Relaxed surfaces of ZrScN11Zn12O7Ti4 (Pm)

Miller indices refer to the conventional cell with roughly a = 5.7 Å, b = 3.3 Å, c = 23.4 Å, beta = 94.6°. A slab's termination, or an adsorbate's site, needn't be the most stable one. Unless it was free, the lattice is the bulk crystal's, which may come from another functional.

A (001) slab (11 N, 7 O, 1 Sc, 4 Ti, 12 Zn and 1 Zr atoms), relaxed in RPBE with the first 28 atoms held:
36
Lattice="3.3272 0 0 0 5.7331 0 0 0 36.6654" pbc="T T F"
O 1.664 0.98 6.107
Zn 0 0.046 6.214
Zn 1.664 2.87 6.382
O 0 3.865 6.584
Zn 0 3.917 8.815
Zn 1.664 0.962 9.08
O 1.664 2.911 9.194
N 0 0.029 9.464
Ti 0 0.064 11.378
Zn 1.664 2.927 11.454
N 1.664 0.944 11.93
N 0 3.965 12.07
Zn 1.664 0.952 14.021
Ti 0 3.844 14.021
N 1.664 2.954 14.544
N 0 5.644 14.72
Zn 1.664 2.927 16.635
Ti 0 0.045 16.667
N 1.664 0.942 17.173
N 0 3.961 17.347
Zn 1.664 0.938 19.268
Ti 0 3.848 19.294
N 1.664 2.945 19.907
N 0 5.636 19.906
Zn 1.664 2.862 21.891
Zn 0 5.714 21.86
O 1.664 0.943 22.692
O 0 3.8 22.736
Zn 1.664 0.908 24.645
Zn 0 3.853 24.684
N 0 0.01 25.638
N 1.664 2.839 25.654
Zr 0 1.906 26.993
Sc 1.664 4.752 27.045
O 1.664 0.969 27.864
O 0 3.783 27.851

A (001) slab (11 N, 7 O, 1 Sc, 4 Ti, 12 Zn and 1 Zr atoms), relaxed in RPBE with the first 28 atoms held:
36
Lattice="3.3272 0 0 0 5.7331 0 0 0 36.6654" pbc="T T F"
O 1.664 0.973 6.339
O 0 3.787 6.346
Zr 0 1.912 7.211
Sc 1.664 4.753 7.15
N 1.664 2.845 8.545
N 0 0.014 8.563
Zn 0 3.87 9.522
Zn 1.664 0.898 9.564
O 0 3.8 11.43
O 1.664 0.943 11.474
Zn 1.664 2.862 12.274
Zn 0 5.714 12.305
N 1.664 2.945 14.258
N 0 5.636 14.259
Zn 1.664 0.938 14.897
Ti 0 3.848 14.872
N 0 3.961 16.818
N 1.664 0.942 16.993
Ti 0 0.045 17.498
Zn 1.664 2.927 17.531
N 0 5.644 19.445
N 1.664 2.954 19.621
Zn 1.664 0.952 20.145
Ti 0 3.844 20.144
N 0 3.965 22.096
N 1.664 0.944 22.236
Zn 1.664 2.927 22.712
Ti 0 0.064 22.787
N 0 0.037 24.73
O 1.664 2.916 24.967
Zn 1.664 0.966 25.104
Zn 0 3.918 25.35
O 0 3.859 27.595
Zn 1.664 2.866 27.789
Zn 0 0.04 27.946
O 1.664 0.976 28.048

A (001) slab with C added as an adsorbate (1 C, 22 N, 14 O, 2 Sc, 8 Ti, 24 Zn and 2 Zr atoms), relaxed in RPBE with the first 56 atoms held:
73
Lattice="3.3272 5.7331 0 -3.3272 5.7331 0 0 0 36.6654" pbc="T T F"
O 0 3.787 6.346
O -1.664 6.707 6.339
O 1.664 6.707 6.339
O 0 9.52 6.346
Zr 0 1.912 7.211
Sc -1.664 4.753 7.15
Sc 1.664 4.753 7.15
Zr 0 7.646 7.211
N -1.664 8.578 8.545
N 1.664 8.578 8.545
N 0 0.014 8.563
N 0 5.747 8.563
Zn 0 3.87 9.522
Zn 0 9.603 9.522
Zn -1.664 6.631 9.564
Zn 1.664 6.631 9.564
O 0 3.8 11.43
O 0 9.533 11.43
O -1.664 6.676 11.474
O 1.664 6.676 11.474
Zn 0 5.714 12.305
Zn -1.664 8.595 12.274
Zn 1.664 8.595 12.274
Zn 0 11.447 12.305
N -1.664 2.945 14.258
N 1.664 2.945 14.258
N 0 5.636 14.259
N 0 11.369 14.259
Ti 0 3.848 14.872
Zn -1.664 6.671 14.897
Zn 1.664 6.671 14.897
Ti 0 9.581 14.872
N 0 3.961 16.818
N 0 9.694 16.818
N -1.664 6.676 16.993
N 1.664 6.676 16.993
Ti 0 0.045 17.498
Zn -1.664 2.927 17.531
Zn 1.664 2.927 17.531
Ti 0 5.778 17.498
N 0 5.644 19.445
N 0 11.377 19.445
N -1.664 2.954 19.621
N 1.664 2.954 19.621
Ti 0 3.844 20.144
Zn -1.664 6.685 20.145
Zn 1.664 6.685 20.145
Ti 0 9.577 20.144
N 0 3.965 22.096
N 0 9.698 22.096
N -1.664 6.677 22.236
N 1.664 6.677 22.236
Zn -1.664 2.927 22.712
Zn 1.664 2.927 22.712
Ti 0 0.064 22.787
Ti 0 5.797 22.787
N 0 0.019 24.717
N 0 5.766 24.732
O -1.664 2.881 24.948
O 1.664 2.881 24.948
Zn 0 3.877 25.139
Zn -1.672 6.647 25.272
Zn 1.672 6.647 25.272
Zn 0 9.632 25.328
Zn -1.474 2.986 27.615
Zn 1.474 2.986 27.615
Zn 0 5.526 27.619
O -1.635 6.716 27.569
O 1.635 6.716 27.569
O 0 9.541 27.552
Zn 0 0.027 27.705
C 0 2.762 32.119
O 0 3.897 32.226

A (001) slab with C added as an adsorbate (1 C, 22 N, 14 O, 2 Sc, 8 Ti, 24 Zn and 2 Zr atoms), relaxed in RPBE with the first 56 atoms held:
73
Lattice="3.3272 5.7331 0 -3.3272 5.7331 0 0 0 36.6654" pbc="T T F"
O 0 3.787 6.346
O -1.664 6.707 6.339
O 1.664 6.707 6.339
O 0 9.52 6.346
Zr 0 1.912 7.211
Sc -1.664 4.753 7.15
Sc 1.664 4.753 7.15
Zr 0 7.646 7.211
N -1.664 8.578 8.545
N 1.664 8.578 8.545
N 0 0.014 8.563
N 0 5.747 8.563
Zn 0 3.87 9.522
Zn 0 9.603 9.522
Zn -1.664 6.631 9.564
Zn 1.664 6.631 9.564
O 0 3.8 11.43
O 0 9.533 11.43
O -1.664 6.676 11.474
O 1.664 6.676 11.474
Zn 0 5.714 12.305
Zn -1.664 8.595 12.274
Zn 1.664 8.595 12.274
Zn 0 11.447 12.305
N -1.664 2.945 14.258
N 1.664 2.945 14.258
N 0 5.636 14.259
N 0 11.369 14.259
Ti 0 3.848 14.872
Zn -1.664 6.671 14.897
Zn 1.664 6.671 14.897
Ti 0 9.581 14.872
N 0 3.961 16.818
N 0 9.694 16.818
N -1.664 6.676 16.993
N 1.664 6.676 16.993
Ti 0 0.045 17.498
Zn -1.664 2.927 17.531
Zn 1.664 2.927 17.531
Ti 0 5.778 17.498
N 0 5.644 19.445
N 0 11.377 19.445
N -1.664 2.954 19.621
N 1.664 2.954 19.621
Ti 0 3.844 20.144
Zn -1.664 6.685 20.145
Zn 1.664 6.685 20.145
Ti 0 9.577 20.144
N 0 3.965 22.096
N 0 9.698 22.096
N -1.664 6.677 22.236
N 1.664 6.677 22.236
Zn -1.664 2.927 22.712
Zn 1.664 2.927 22.712
Ti 0 0.064 22.787
Ti 0 5.797 22.787
N 0.007 5.735 24.692
N 3.32 5.735 24.692
O 1.664 2.987 24.918
Zn 1.664 6.701 25.104
Zn -1.664 6.751 25.082
Zn 0.039 3.97 25.591
Zn -0.039 9.703 25.591
O 1.664 8.58 25.698
O -1.664 6.388 27.123
O 0.038 3.913 27.859
Zn 1.664 8.536 27.868
O -0.038 9.646 27.859
Zn 1.664 2.972 28.372
C -1.664 6.731 28.381
Zn 0.064 5.662 28.749
Zn 3.264 5.662 28.749
O 1.664 6.744 28.74

A (001) slab with C added as an adsorbate (1 C, 22 N, 14 O, 2 Sc, 8 Ti, 24 Zn and 2 Zr atoms), relaxed in RPBE with the first 56 atoms held:
73
Lattice="3.3272 5.7331 0 -3.3272 5.7331 0 0 0 36.6654" pbc="T T F"
O 0 3.787 6.346
O -1.664 6.707 6.339
O 1.664 6.707 6.339
O 0 9.52 6.346
Zr 0 1.912 7.211
Sc -1.664 4.753 7.15
Sc 1.664 4.753 7.15
Zr 0 7.646 7.211
N -1.664 8.578 8.545
N 1.664 8.578 8.545
N 0 0.014 8.563
N 0 5.747 8.563
Zn 0 3.87 9.522
Zn 0 9.603 9.522
Zn -1.664 6.631 9.564
Zn 1.664 6.631 9.564
O 0 3.8 11.43
O 0 9.533 11.43
O -1.664 6.676 11.474
O 1.664 6.676 11.474
Zn 0 5.714 12.305
Zn -1.664 8.595 12.274
Zn 1.664 8.595 12.274
Zn 0 11.447 12.305
N -1.664 2.945 14.258
N 1.664 2.945 14.258
N 0 5.636 14.259
N 0 11.369 14.259
Ti 0 3.848 14.872
Zn -1.664 6.671 14.897
Zn 1.664 6.671 14.897
Ti 0 9.581 14.872
N 0 3.961 16.818
N 0 9.694 16.818
N -1.664 6.676 16.993
N 1.664 6.676 16.993
Ti 0 0.045 17.498
Zn -1.664 2.927 17.531
Zn 1.664 2.927 17.531
Ti 0 5.778 17.498
N 0 5.644 19.445
N 0 11.377 19.445
N -1.664 2.954 19.621
N 1.664 2.954 19.621
Ti 0 3.844 20.144
Zn -1.664 6.685 20.145
Zn 1.664 6.685 20.145
Ti 0 9.577 20.144
N 0 3.965 22.096
N 0 9.698 22.096
N -1.664 6.677 22.236
N 1.664 6.677 22.236
Zn -1.664 2.927 22.712
Zn 1.664 2.927 22.712
Ti 0 0.064 22.787
Ti 0 5.797 22.787
N -0.005 0.032 24.733
N 0.005 5.766 24.734
O -1.663 2.911 24.925
O 1.664 2.906 24.861
Zn -1.664 6.698 25.107
Zn 1.664 6.689 25.236
Zn 0.017 3.892 25.319
Zn -0.016 9.624 25.321
O 0.032 3.881 27.521
O -0.029 9.614 27.522
Zn -1.663 2.905 27.622
Zn -3.136 5.905 27.567
Zn -0.188 5.905 27.565
O 1.665 6.696 27.563
Zn -1.663 8.447 27.888
C -1.645 8.133 30.113
O -1.595 7.547 31.102

A (001) slab (22 N, 14 O, 2 Sc, 8 Ti, 24 Zn and 2 Zr atoms), relaxed in RPBE with the first 56 atoms held:
72
Lattice="3.3272 5.7331 0 -3.3272 5.7331 0 0 0 36.6654" pbc="T T F"
O 0 3.787 6.346
O -1.664 6.707 6.339
O 1.664 6.707 6.339
O 0 9.52 6.346
Zr 0 1.912 7.211
Sc -1.664 4.753 7.15
Sc 1.664 4.753 7.15
Zr 0 7.646 7.211
N -1.664 8.578 8.545
N 1.664 8.578 8.545
N 0 0.014 8.563
N 0 5.747 8.563
Zn 0 3.87 9.522
Zn 0 9.603 9.522
Zn -1.664 6.631 9.564
Zn 1.664 6.631 9.564
O 0 3.8 11.43
O 0 9.533 11.43
O -1.664 6.676 11.474
O 1.664 6.676 11.474
Zn 0 5.714 12.305
Zn -1.664 8.595 12.274
Zn 1.664 8.595 12.274
Zn 0 11.447 12.305
N -1.664 2.945 14.258
N 1.664 2.945 14.258
N 0 5.636 14.259
N 0 11.369 14.259
Ti 0 3.848 14.872
Zn -1.664 6.671 14.897
Zn 1.664 6.671 14.897
Ti 0 9.581 14.872
N 0 3.961 16.818
N 0 9.694 16.818
N -1.664 6.676 16.993
N 1.664 6.676 16.993
Ti 0 0.045 17.498
Zn -1.664 2.927 17.531
Zn 1.664 2.927 17.531
Ti 0 5.778 17.498
N 0 5.644 19.445
N 0 11.377 19.445
N -1.664 2.954 19.621
N 1.664 2.954 19.621
Ti 0 3.844 20.144
Zn -1.664 6.685 20.145
Zn 1.664 6.685 20.145
Ti 0 9.577 20.144
N 0 3.965 22.096
N 0 9.698 22.096
N -1.664 6.677 22.236
N 1.664 6.677 22.236
Zn -1.664 2.927 22.712
Zn 1.664 2.927 22.712
Ti 0 0.064 22.787
Ti 0 5.797 22.787
N 0.018 0.038 24.72
N -0.018 5.771 24.72
O 1.664 2.909 24.912
Zn 1.664 6.681 25.05
O -1.664 2.89 25.256
Zn -1.664 6.691 25.282
Zn 0.031 3.929 25.356
Zn -0.031 9.662 25.356
Zn -1.664 2.873 27.618
O 0.014 3.9 27.622
O -1.664 6.719 27.636
O -0.014 9.633 27.622
Zn 1.664 2.91 27.796
Zn -0.036 0.083 27.924
Zn 0.036 5.816 27.924
O 1.664 6.768 28.222
